Relaxed structures: HgIn4As4Se

The amount of Pb in HgIn4As4Se was varied, by putting it in place of one In atom (site 2 of 4) in cells of 70, 40 and 10 atoms. In each cell the atoms and the lattice relaxed.

HgIn4As4Se (R3m), relaxed in LDA (VASP):
{"group": "R3m", "cell": {"a": 4.273, "c": 52.39}, "sites": [["As", "3a", 0, 0, 0.0483], ["As", "3a", 0, 0, 0.2475], ["As", "3a", 0, 0, 0.4479], ["As", "3a", 0, 0, 0.8477], ["Hg", "3a", 0, 0, 0.9997], ["In", "3a", 0, 0, 0.1974], ["In", "3a", 0, 0, 0.3978], ["In", "3a", 0, 0, 0.5969], ["In", "3a", 0, 0, 0.7976], ["Se", "3a", 0, 0, 0.6463]]}

HgIn4As4Se (R3m), relaxed in r2SCAN+SOC (our DFT code):
{"group": "R3m", "cell": {"a": 4.324, "c": 53.07}, "sites": [["As", "3a", 0, 0, 0.1524], ["As", "3a", 0, 0, 0.5521], ["As", "3a", 0, 0, 0.7526], ["As", "3a", 0, 0, 0.9516], ["Hg", "3a", 0, 0, 0.9999], ["In", "3a", 0, 0, 0.2024], ["In", "3a", 0, 0, 0.4032], ["In", "3a", 0, 0, 0.6022], ["In", "3a", 0, 0, 0.8026], ["Se", "3a", 0, 0, 0.3539]]}

HgIn4As4Se (R3m), relaxed in SCAN+rVV10 (VASP):
{"group": "R3m", "cell": {"a": 4.302, "c": 52.795}, "sites": [["As", "3a", 0, 0, 0.1524], ["As", "3a", 0, 0, 0.5521], ["As", "3a", 0, 0, 0.7528], ["As", "3a", 0, 0, 0.9516], ["Hg", "3a", 0, 0, 0.9996], ["In", "3a", 0, 0, 0.2023], ["In", "3a", 0, 0, 0.4034], ["In", "3a", 0, 0, 0.6022], ["In", "3a", 0, 0, 0.8027], ["Se", "3a", 0, 0, 0.3541]]}

HgIn4As4Se (R3m), relaxed in HSE06 (our DFT code):
{"group": "R3m", "cell": {"a": 4.325, "c": 53.04}, "sites": [["As", "3a", 0, 0, 0.0486], ["As", "3a", 0, 0, 0.2473], ["As", "3a", 0, 0, 0.448], ["As", "3a", 0, 0, 0.8476], ["Hg", "3a", 0, 0, 0.0001], ["In", "3a", 0, 0, 0.1973], ["In", "3a", 0, 0, 0.3979], ["In", "3a", 0, 0, 0.5967], ["In", "3a", 0, 0, 0.7976], ["Se", "3a", 0, 0, 0.646]]}

Pb substituting for In (site 2 of 4) in HgIn4As4Se (R3m), 3.57% Pb, relaxed in r2SCAN (our DFT code):
{"group": "R3", "cell": {"a": 11.479, "c": 53.214}, "sites": [["As", "3a", 0, 0, 0.1044], ["As", "3a", 0, 0, 0.3068], ["As", "3a", 0, 0, 0.7048], ["As", "3a", 0, 0, 0.9056], ["As", "9b", 0.046, 0.8087, 0.5723], ["As", "9b", 0.0475, 0.8097, 0.9718], ["As", "9b", 0.0478, 0.8093, 0.3716], ["As", "9b", 0.0482, 0.8098, 0.7711], ["As", "9b", 0.1351, 0.4183, 0.9049], ["As", "9b", 0.1426, 0.4289, 0.3052], ["As", "9b", 0.1428, 0.4287, 0.7048], ["As", "9b", 0.1429, 0.4286, 0.1044], ["Hg", "3a", 0, 0, 0.8573], ["Hg", "9b", 0.0482, 0.8106, 0.5239], ["Hg", "9b", 0.1425, 0.428, 0.8564], ["In", "3a", 0, 0, 0.0545], ["In", "3a", 0, 0, 0.4537], ["In", "3a", 0, 0, 0.655], ["In", "9b", 0.0442, 0.8085, 0.9219], ["In", "9b", 0.0477, 0.8097, 0.1204], ["In", "9b", 0.0481, 0.81, 0.7213], ["In", "9b", 0.0483, 0.8076, 0.3218], ["In", "9b", 0.1429, 0.4284, 0.0545], ["In", "9b", 0.143, 0.4287, 0.655], ["In", "9b", 0.1433, 0.4284, 0.4537], ["In", "9b", 0.1441, 0.4317, 0.2553], ["Pb", "3a", 0, 0, 0.2547], ["Se", "3a", 0, 0, 0.503], ["Se", "9b", 0.0478, 0.8094, 0.1697], ["Se", "9b", 0.1443, 0.4287, 0.5029]]}

Pb substituting for In (site 2 of 4) in HgIn4As4Se (R3m), 3.57% Pb, relaxed in PBEsol (our DFT code):
{"group": "R3", "cell": {"a": 11.433, "c": 52.898}, "sites": [["As", "3a", 0, 0, 0.1046], ["As", "3a", 0, 0, 0.3066], ["As", "3a", 0, 0, 0.7049], ["As", "3a", 0, 0, 0.9053], ["As", "9b", 0.047, 0.8093, 0.572], ["As", "9b", 0.0476, 0.8099, 0.9718], ["As", "9b", 0.0478, 0.8095, 0.3716], ["As", "9b", 0.0479, 0.8097, 0.7713], ["As", "9b", 0.1357, 0.4192, 0.9048], ["As", "9b", 0.1426, 0.429, 0.3051], ["As", "9b", 0.1428, 0.4286, 0.1046], ["As", "9b", 0.1429, 0.4286, 0.7049], ["Hg", "3a", 0, 0, 0.8568], ["Hg", "9b", 0.0484, 0.8107, 0.5234], ["Hg", "9b", 0.1431, 0.4289, 0.8561], ["In", "3a", 0, 0, 0.0546], ["In", "3a", 0, 0, 0.4539], ["In", "3a", 0, 0, 0.655], ["In", "9b", 0.0441, 0.8085, 0.9218], ["In", "9b", 0.0477, 0.8096, 0.1206], ["In", "9b", 0.0478, 0.8097, 0.7213], ["In", "9b", 0.0483, 0.8073, 0.3217], ["In", "9b", 0.1428, 0.4284, 0.0546], ["In", "9b", 0.143, 0.4287, 0.6549], ["In", "9b", 0.1431, 0.4285, 0.4539], ["In", "9b", 0.145, 0.4316, 0.2552], ["Pb", "3a", 0, 0, 0.2546], ["Se", "3a", 0, 0, 0.5034], ["Se", "9b", 0.0478, 0.8091, 0.1701], ["Se", "9b", 0.1436, 0.4287, 0.5034]]}

Pb substituting for In (site 2 of 4) in HgIn4As4Se (R3m), 3.57% Pb, relaxed in HSE06 (our DFT code):
{"group": "R3", "cell": {"a": 11.472, "c": 53.06}, "sites": [["As", "3a", 0, 0, 0.1045], ["As", "3a", 0, 0, 0.3065], ["As", "3a", 0, 0, 0.7049], ["As", "3a", 0, 0, 0.9057], ["As", "9b", 0.0465, 0.809, 0.5723], ["As", "9b", 0.0475, 0.8098, 0.9719], ["As", "9b", 0.0478, 0.8094, 0.3716], ["As", "9b", 0.048, 0.8097, 0.7711], ["As", "9b", 0.1359, 0.4194, 0.9051], ["As", "9b", 0.1426, 0.429, 0.3052], ["As", "9b", 0.1429, 0.4286, 0.1045], ["As", "9b", 0.1429, 0.4287, 0.7048], ["Hg", "3a", 0, 0, 0.8572], ["Hg", "9b", 0.0475, 0.8102, 0.5238], ["Hg", "9b", 0.1423, 0.4276, 0.8564], ["In", "3a", 0, 0, 0.0545], ["In", "3a", 0, 0, 0.4537], ["In", "3a", 0, 0, 0.655], ["In", "9b", 0.044, 0.8084, 0.922], ["In", "9b", 0.0477, 0.8096, 0.1204], ["In", "9b", 0.048, 0.8098, 0.7212], ["In", "9b", 0.0483, 0.8074, 0.3217], ["In", "9b", 0.1428, 0.4284, 0.0545], ["In", "9b", 0.1429, 0.4287, 0.6549], ["In", "9b", 0.1432, 0.4285, 0.4537], ["In", "9b", 0.1446, 0.4317, 0.2553], ["Pb", "3a", 0, 0, 0.2546], ["Se", "3a", 0, 0, 0.503], ["Se", "9b", 0.0479, 0.8096, 0.1698], ["Se", "9b", 0.1441, 0.4286, 0.503]]}

Pb substituting for In (site 2 of 4) in HgIn4As4Se (R3m), 6.25% Pb, relaxed in r2SCAN (our DFT code):
{"group": "R3m", "cell": {"a": 8.689, "c": 53.332}, "sites": [["As", "3a", 0, 0, 0.0486], ["As", "3a", 0, 0, 0.2477], ["As", "3a", 0, 0, 0.45], ["As", "3a", 0, 0, 0.8476], ["As", "9b", 0.0001, 0.5001, 0.4482], ["As", "9b", 0.001, 0.5005, 0.8481], ["As", "9b", 0.167, 0.334, 0.5805], ["As", "9b", 0.1732, 0.3465, 0.3808], ["Hg", "3a", 0, 0, 0.0002], ["Hg", "9b", 0.1673, 0.3346, 0.3324], ["In", "3a", 0, 0, 0.198], ["In", "3a", 0, 0, 0.596], ["In", "3a", 0, 0, 0.7979], ["In", "9b", 0.0005, 0.5003, 0.5966], ["In", "9b", 0.0028, 0.5014, 0.7983], ["In", "9b", 0.1669, 0.3339, 0.5307], ["In", "9b", 0.1677, 0.3354, 0.7317], ["Pb", "3a", 0, 0, 0.3977], ["Se", "3a", 0, 0, 0.6451], ["Se", "9b", 0.0009, 0.5004, 0.6459]]}

Pb substituting for In (site 2 of 4) in HgIn4As4Se (R3m), 6.25% Pb, relaxed in PBEsol (our DFT code):
{"group": "R3m", "cell": {"a": 8.653, "c": 53.02}, "sites": [["As", "3a", 0, 0, 0.1523], ["As", "3a", 0, 0, 0.5504], ["As", "3a", 0, 0, 0.7522], ["As", "3a", 0, 0, 0.9519], ["As", "9b", 0.0004, 0.5002, 0.7526], ["As", "9b", 0.0131, 0.5066, 0.9527], ["As", "9b", 0.1668, 0.3336, 0.8852], ["As", "9b", 0.167, 0.334, 0.4853], ["Hg", "3a", 0, 0, 0.0004], ["Hg", "9b", 0.0004, 0.5002, 0.0013], ["In", "3a", 0, 0, 0.2021], ["In", "3a", 0, 0, 0.4036], ["In", "3a", 0, 0, 0.8021], ["In", "9b", 0.0004, 0.5002, 0.8025], ["In", "9b", 0.003, 0.5015, 0.6017], ["In", "9b", 0.1669, 0.3337, 0.7366], ["In", "9b", 0.168, 0.336, 0.5351], ["Pb", "3a", 0, 0, 0.6026], ["Se", "3a", 0, 0, 0.3543], ["Se", "9b", 0.167, 0.334, 0.6871]]}

Pb substituting for In (site 2 of 4) in HgIn4As4Se (R3m), 6.25% Pb, relaxed in HSE06 (our DFT code):
{"group": "R3m", "cell": {"a": 8.689, "c": 53.308}, "sites": [["As", "3a", 0, 0, 0.1524], ["As", "3a", 0, 0, 0.5502], ["As", "3a", 0, 0, 0.7521], ["As", "3a", 0, 0, 0.9514], ["As", "9b", 0.0001, 0.5001, 0.5518], ["As", "9b", 0.0009, 0.5005, 0.7528], ["As", "9b", 0.0125, 0.5063, 0.9526], ["As", "9b", 0.1672, 0.3345, 0.4852], ["Hg", "3a", 0, 0, 0.9999], ["Hg", "9b", 0.0021, 0.501, 0.0011], ["In", "3a", 0, 0, 0.2022], ["In", "3a", 0, 0, 0.404], ["In", "3a", 0, 0, 0.8019], ["In", "9b", 0.0006, 0.5003, 0.8026], ["In", "9b", 0.0014, 0.5007, 0.6017], ["In", "9b", 0.167, 0.3339, 0.7366], ["In", "9b", 0.1678, 0.3356, 0.535], ["Pb", "3a", 0, 0, 0.6025], ["Se", "3a", 0, 0, 0.355], ["Se", "9b", 0.1671, 0.3343, 0.6873]]}

Pb substituting for In (site 2 of 4) in HgIn4As4Se (R3m), 25% Pb, relaxed in r2SCAN (our DFT code):
10
Lattice="4.3737 0 0 -2.1868 -3.7877 0 0 2.5251 -18.1385" pbc="T T T"
Hg 2.187 -1.263 -17.971
Se 2.187 1.263 -16.918
In 2.187 1.263 -14.286
As 0 0 -13.457
In 0 0 -10.797
As 2.187 -1.263 -9.94
In 2.187 -1.263 -7.284
As 0 -2.525 -6.414
Pb 0 -2.525 -3.553
As 0 0 -2.426

Pb substituting for In (site 2 of 4) in HgIn4As4Se (R3m), 25% Pb, relaxed in PBEsol (our DFT code):
10
Lattice="4.3653 0 0 -2.1826 -3.7804 0 0 2.5203 -17.9217" pbc="T T T"
Hg 2.183 -1.26 -17.734
Se 2.183 1.26 -16.754
In 2.183 1.26 -14.119
As 0 0 -13.313
In 0 0 -10.662
As 2.183 -1.26 -9.824
In 2.183 -1.26 -7.182
As 0 -2.52 -6.32
Pb 0 -2.52 -3.504
As 0 0 -2.403

Pb substituting for In (site 2 of 4) in HgIn4As4Se (R3m), 25% Pb, relaxed in LDA (VASP):
10
Lattice="4.3305 0 0 -2.1653 -3.7503 0 0 2.5002 -17.7954" pbc="T T T"
Hg 2.165 -1.25 -17.596
Se 2.165 1.25 -16.628
In 2.165 1.25 -14.013
As 0 0 -13.219
In 0 0 -10.59
As 2.165 -1.25 -9.76
In 2.165 -1.25 -7.14
As 0 -2.5 -6.289
Pb 0 -2.5 -3.487
As 0 0 -2.375

Pb substituting for In (site 2 of 4) in HgIn4As4Se (R3m), 25% Pb, relaxed in r2SCAN+SOC (our DFT code):
10
Lattice="4.3713 0 0 -2.1857 -3.7857 0 0 2.5238 -18.0951" pbc="T T T"
Hg 2.186 -1.262 -17.931
Se 2.186 1.262 -16.893
In 2.186 1.262 -14.259
As 0 0 -13.43
In 0 0 -10.77
As 2.186 -1.262 -9.914
In 2.186 -1.262 -7.257
As 0 -2.524 -6.387
Pb 0 -2.524 -3.536
As 0 0 -2.421

Pb substituting for In (site 2 of 4) in HgIn4As4Se (R3m), 25% Pb, relaxed in SCAN+rVV10 (VASP):
10
Lattice="4.3446 0 0 -2.1723 -3.7626 0 0 2.5084 -17.9958" pbc="T T T"
Hg 2.172 -1.254 -17.856
Se 2.172 1.254 -16.808
In 2.172 1.254 -14.197
As 0 0 -13.365
In 0 0 -10.723
As 2.172 -1.254 -9.846
In 2.172 -1.254 -7.196
As 0 -2.508 -6.328
Pb 0 -2.508 -3.51
As 0 0 -2.405

Pb substituting for In (site 2 of 4) in HgIn4As4Se (R3m), 25% Pb, relaxed in HSE06 (our DFT code):
10
Lattice="4.393 0 0 -2.1965 -3.8044 0 0 2.5363 -17.9663" pbc="T T T"
Hg 2.196 -1.268 -17.808
Se 2.196 1.268 -16.791
In 2.196 1.268 -14.158
As 0 0 -13.342
In 0 0 -10.682
As 2.196 -1.268 -9.839
In 2.196 -1.268 -7.183
As 0 -2.536 -6.31
Pb 0 -2.536 -3.501
As 0 0 -2.452
